Relaxed point defects in ZnIn2SnN4 (I-42m)

Each is one defect in a periodic cell, named by the atoms that it adds and removes. Nearby atoms may have rearranged, and its site needn't be the most stable one. Unless it was free, the lattice is the bulk crystal's, which may come from another functional.

In in place of one Zn atom (In17N32Sn8Zn7, charge +1), loosely relaxed in r2SCAN+rVV10:
64
Lattice="-9.7202 0 0 0 -9.7202 0 -4.8601 -4.8601 9.7635" pbc="T T T"
In -9.72 -9.72 0.001
Sn -7.256 -7.257 0.008
Zn 0.001 -4.859 0
Sn -2.463 -2.464 0.007
Zn -4.86 0.001 -0.001
N -6.068 -8.511 1.148
N -8.51 -6.067 1.146
N -1.208 -3.652 1.148
N -3.652 -1.21 1.146
N -1.256 -8.464 1.194
N -3.665 -6.056 1.156
N -6.055 -3.666 1.159
N -8.462 -1.257 1.193
In -4.861 -7.284 2.449
In -7.283 -4.863 2.45
In -2.436 -4.859 2.448
In -4.858 -2.437 2.449
In -7.257 -9.712 2.471
In -2.462 -9.73 2.469
In -9.71 -7.258 2.469
In -9.728 -2.462 2.47
N -6.07 -10.951 3.739
N -10.937 -10.939 3.724
N -8.5 -8.503 3.724
N -3.647 -8.493 3.739
N -10.947 -6.073 3.739
N -6.079 -6.083 3.74
N -8.489 -3.649 3.739
N -3.637 -3.64 3.74
Sn -9.719 -9.72 4.879
Sn -4.86 -9.72 4.883
Zn -7.291 -7.29 4.879
Zn -2.432 -7.288 4.883
Sn -9.719 -4.859 4.883
Sn -4.86 -4.859 4.886
Zn -7.289 -2.43 4.881
Zn -2.43 -2.428 4.879
N -8.497 -10.943 6.023
N -3.63 -10.934 6.024
N -10.943 -8.497 6.021
N -6.09 -8.505 6.022
N -8.506 -6.089 6.024
N -3.64 -6.079 6.039
N -10.934 -3.629 6.022
N -6.08 -3.639 6.036
In -9.719 -12.145 7.313
In -4.87 -12.118 7.293
In -12.143 -9.719 7.313
In -7.296 -9.721 7.312
In -9.721 -7.297 7.312
In -4.85 -7.323 7.294
In -12.117 -4.869 7.293
In -7.322 -4.85 7.294
N -8.511 -13.369 8.615
N -13.324 -13.325 8.568
N -10.916 -10.919 8.604
N -6.07 -10.928 8.614
N -13.367 -8.512 8.615
N -8.522 -8.523 8.604
N -10.927 -6.073 8.614
N -6.115 -6.116 8.569
Sn -7.323 -12.116 9.756
Zn -9.72 -9.719 9.761
Sn -12.114 -7.325 9.757

In in place of one Sn atom (In17N32Sn7Zn8, charge -1), relaxed in r2SCAN+rVV10:
64
Lattice="-9.7202 0 0 0 -9.7202 0 -4.8601 -4.8601 9.7635" pbc="T T T"
Zn -0.007 -9.719 0.011
Sn -7.293 -7.288 0.001
Sn -2.434 -7.288 0
Sn -7.296 -2.426 0
Sn -2.435 -2.43 0.001
N -6.067 -8.51 1.142
N -8.516 -6.062 1.139
N -3.657 -6.064 1.144
N -6.072 -3.65 1.146
N -1.213 -3.656 1.142
N -3.661 -1.207 1.139
N -1.217 -8.507 1.154
N -8.513 -1.21 1.153
In -2.427 -9.731 2.45
In -9.713 -7.296 2.45
In -4.866 -7.289 2.437
In -7.294 -4.863 2.436
In -2.433 -4.856 2.438
In -4.86 -2.428 2.437
In -7.301 -9.707 2.45
In -9.736 -2.422 2.451
N -10.989 -10.986 3.703
N -6.078 -10.942 3.726
N -8.457 -8.453 3.702
N -3.649 -8.497 3.727
N -10.946 -6.075 3.727
N -6.074 -6.071 3.727
N -8.5 -3.646 3.726
N -3.65 -3.647 3.728
Zn -7.297 -12.149 4.891
In -9.723 -9.718 4.883
Sn -4.865 -9.718 4.882
Zn -12.154 -7.289 4.891
Zn -7.298 -7.285 4.869
Sn -9.725 -4.857 4.882
Sn -4.864 -4.858 4.883
Zn -2.435 -2.425 4.868
N -3.649 -10.942 6.036
N -6.082 -8.493 6.032
N -8.5 -6.073 6.035
N -3.651 -6.072 6.036
N -10.95 -3.642 6.034
N -6.079 -3.644 6.033
N -8.456 -10.987 6.061
N -10.993 -8.451 6.058
In -9.714 -12.142 7.313
In -4.868 -12.149 7.326
In -12.148 -9.707 7.313
In -7.301 -9.729 7.311
In -9.737 -7.295 7.311
In -4.861 -7.29 7.325
In -12.154 -4.861 7.326
In -7.295 -4.854 7.326
N -13.376 -13.371 8.617
N -8.514 -13.375 8.621
N -10.938 -10.932 8.609
N -6.069 -10.929 8.62
N -13.379 -8.51 8.622
N -8.51 -8.505 8.606
N -10.934 -6.064 8.621
N -6.073 -6.069 8.616
Zn -9.724 -9.716 9.749
Zn -9.725 -14.578 9.763
Zn -4.865 -9.718 9.763
